Relaxed structures: Zn0.375Cd0.625Se/Cd0.4375Mg0.5625S0.4375Se0.125Te0.4375 on GaSb(001)

Each layer is strained to the substrate's lattice, and an alloy is one quasirandom cell.

Bulk Zn0.375Cd0.625Se, strained in its (001) plane (Zn0.375Cd0.625Se), relaxed in r2SCAN+rVV10:
{"group": "Pm", "cell": {"a": 8.639, "b": 8.639, "c": 11.38, "beta": 90.0}, "sites": [["Cd", "1a", 0.4966, 0, 0.0683], ["Cd", "1b", 0.0048, 0.5, 0.0692], ["Cd", "1b", 0.4928, 0.5, 0.5562], ["Cd", "1b", 0.496, 0.5, 0.069], ["Cd", "2c", 0.2453, 0.2446, 0.8055], ["Cd", "2c", 0.7546, 0.2447, 0.3168], ["Cd", "2c", 0.7564, 0.2448, 0.8076], ["Se", "1a", 0.2364, 0, 0.9437], ["Se", "1a", 0.2496, 0, 0.4389], ["Se", "1a", 0.7496, 0, 0.4539], ["Se", "1a", 0.7647, 0, 0.95], ["Se", "1b", 0.2348, 0.5, 0.4267], ["Se", "1b", 0.2504, 0.5, 0.9318], ["Se", "1b", 0.7504, 0.5, 0.9384], ["Se", "1b", 0.7622, 0.5, 0.4428], ["Se", "2c", 0.0013, 0.2502, 0.6663], ["Se", "2c", 0.0134, 0.236, 0.191], ["Se", "2c", 0.486, 0.2498, 0.2028], ["Se", "2c", 0.5003, 0.2363, 0.6779], ["Zn", "1a", 0.0041, 0, 0.5563], ["Zn", "1a", 0.0049, 0, 0.0689], ["Zn", "1a", 0.4954, 0, 0.5577], ["Zn", "1b", 0.0041, 0.5, 0.5547], ["Zn", "2c", 0.2444, 0.2443, 0.3188]]}

Bulk Cd0.4375Mg0.5625S0.4375Se0.125Te0.4375, strained in its (001) plane (7 Cd, 9 Mg, 7 S, 2 Se and 7 Te atoms), relaxed in r2SCAN+rVV10:
32
Lattice="8.6394 0 0 0 8.6394 0 0 0 12.0913" pbc="T T T"
Cd 4.204 4.333 0.536
Mg 0.167 4.544 0.633
Mg 4.305 8.623 0.777
Mg 0.004 8.467 0.922
Te 6.497 4.385 2.14
S 6.443 8.53 2.079
S 2.188 8.601 2.127
Se 2.15 4.357 2.205
Mg 2.129 2.07 3.392
Cd 6.514 1.962 3.568
Cd 2.215 6.562 3.707
Cd 6.405 6.636 3.825
Te 0.096 2.09 5.244
Te 4.232 2.095 5.158
S 4.268 6.548 5.214
Se 0.034 6.55 5.273
Mg 0.002 4.43 6.726
Cd 4.285 4.46 6.669
Mg 0.226 8.525 6.914
Cd 4.171 8.498 6.854
Te 6.467 4.325 8.42
S 2.152 8.57 8.443
Te 6.505 8.636 8.368
Te 2.143 4.377 8.464
Mg 2.305 1.957 9.841
Mg 2.185 6.681 10.026
Mg 6.278 2.13 10.074
Cd 6.485 6.512 10.168
S 4.23 2.026 11.403
Te 0.041 2.102 11.438
S 0.12 6.593 11.431
S 4.225 6.613 11.419

A superlattice of the two layers (26 Cd, 13 Mg, 10 S, 28 Se, 10 Te and 9 Zn atoms), relaxed in r2SCAN:
96
Lattice="8.6394 0 0 0 8.6394 0 0 0 35.234" pbc="T T T"
Cd 8.634 4.343 0.676
Cd 4.313 4.373 0.673
Zn 0.019 8.607 0.731
Cd 4.297 8.602 0.759
Se 6.603 0.081 2.113
Se 2.028 0.073 2.16
Se 2.155 4.207 2.228
Se 6.472 4.211 2.216
Zn 6.522 2.108 3.536
Zn 2.104 2.115 3.563
Cd 2.103 6.48 3.599
Cd 6.521 6.499 3.573
Se 4.317 2.024 4.793
Se 8.625 2.153 4.929
Se 4.318 6.571 5.014
Se 8.623 6.464 5.147
Zn 4.305 0.035 6.266
Zn 8.62 0.039 6.296
Cd 4.308 4.234 6.297
Zn 8.62 4.259 6.318
Se 2.146 0.013 7.551
Se 6.462 0.013 7.554
Se 2.027 4.31 7.684
Se 6.584 4.312 7.688
Cd 6.519 2.116 9.148
Cd 2.101 2.114 9.152
Cd 2.106 6.531 9.161
Cd 6.514 6.53 9.161
Se 4.313 2.172 10.588
Se 8.627 2.045 10.731
Se 4.312 6.469 10.658
Se 8.629 6.598 10.791
Cd 4.33 0.037 12.134
Zn 8.62 0.035 12.147
Cd 4.32 4.281 12.173
Cd 8.636 4.29 12.164
Se 2.046 0.128 13.51
Se 6.588 0.112 13.556
Se 2.157 4.204 13.701
Se 6.481 4.201 13.71
Zn 2.123 2.093 15.005
Zn 6.522 2.106 15.028
Cd 6.507 6.524 15.02
Cd 2.135 6.555 14.961
Se 4.311 2.02 16.276
Se 0.017 2.093 16.377
Se 0.024 6.539 16.535
Se 4.301 6.593 16.46
Mg 0.121 4.293 17.716
Cd 4.267 4.261 17.707
Mg 0.006 0.021 17.963
Mg 4.327 0.03 17.959
S 2.166 0.028 19.22
S 6.486 8.609 19.21
Se 2.128 4.315 19.283
Te 6.536 4.345 19.326
Mg 2.142 2.087 20.543
Cd 6.525 1.965 20.795
Cd 2.184 6.563 20.753
Cd 6.456 6.668 20.908
Te 4.221 2.115 22.322
S 4.27 6.57 22.262
Te 0.134 2.095 22.417
Se 0.06 6.573 22.398
Mg 0.037 4.453 23.84
Cd 4.299 4.518 23.78
Cd 4.176 8.48 23.959
Mg 0.24 8.527 24.063
Te 6.505 0.009 25.489
Te 6.489 4.332 25.525
Te 2.163 4.389 25.588
S 2.169 8.571 25.57
Mg 2.335 1.959 26.952
Mg 2.171 6.687 27.143
Mg 6.29 2.144 27.195
Cd 6.485 6.514 27.275
S 4.241 2.029 28.526
S 0.123 6.584 28.536
S 4.214 6.61 28.512
Te 0.064 2.088 28.554
Cd 4.17 4.344 29.744
Mg 0.182 4.535 29.822
Mg 4.294 8.597 29.962
Mg 0.015 8.439 30.123
S 6.435 8.505 31.244
Te 6.499 4.434 31.291
S 2.196 8.573 31.327
Se 2.132 4.393 31.438
Mg 2.124 2.063 32.531
Cd 6.508 1.991 32.642
Cd 2.23 6.591 32.996
Cd 6.391 6.636 33.036
Te 0.063 2.025 34.343
Te 4.251 2.128 34.253
S 4.3 6.52 34.501
Se 0.002 6.617 34.511
